Crystal record: FrKNaAuTe2 (P3m1)

This crystal was modelled from FrKAg2Te2 (P-3m1; itself a constructed crystal) by making a 1 + 1 superlattice of Ag and Au (0001) planes (on the ordered crystal's own axes), then replacing Ag by Na.

How was it computed?
Structure relaxed by r2SCAN in the program VASP. Relaxed separately: PBEsol (VASP), the machine-learned potential PET-MAD-S 1.6 and BEEF-vdW (VASP).

Computing times, on virtual CPUs of a shared Intel Xeon server
Method | k-points | One run
r2SCAN (VASP) | 6×6×3 | 7.1 min on 1 CPU
PBEsol (VASP) | 6×6×3 | 81 s on 1 CPU
BEEF-vdW (VASP) | 6×6×3 | 3.2 min on 1 CPU
PET-MAD-S 1.6 | n/a | under 1 s on 1 CPU
One run is the wall time to compute the 6-atom cell from scratch, at fixed geometry with those k-points, plus any analysis of its bands, orbitals and charges, which differs between methods.

BEEF-vdW is a GGA with nonlocal correlation for dispersion forces, fitted with surface chemistry in mind.

Where are the atoms?
The crystal is trigonal (P3m1). Its primitive cell in extended XYZ format, in Å:
6
Lattice="4.9448 0 0 -2.4724 4.2823 0 0 0 10.3387" pbc="T T T"
K 0 0 5.16
Au 2.472 1.427 2.907
Na 0 2.855 7.323
Te 2.472 1.427 7.536
Te 0 2.855 2.897
Fr 0 0 0.023

What is known of its stability?
At 0 K, PET-MAD-S 1.6 finds a vibration that is very soft or unstable.

What does the calculation predict?
Formation energy (eV/atom): r2SCAN gives −0.908, PBEsol gives −0.714, PET-MAD-S 1.6 gives −0.897, BEEF-vdW gives −0.791
Volume per atom (Å³): r2SCAN gives 36.49, PBEsol gives 35.08, PET-MAD-S 1.6 gives 36.11, BEEF-vdW gives 38.86
Bulk modulus (GPa): PET-MAD-S 1.6 gives 22

It has no band gap in r2SCAN. The hybrid B3LYP in the program VASP has no result, as it ends with partly filled bands, in which exact exchange at long range can trap a run.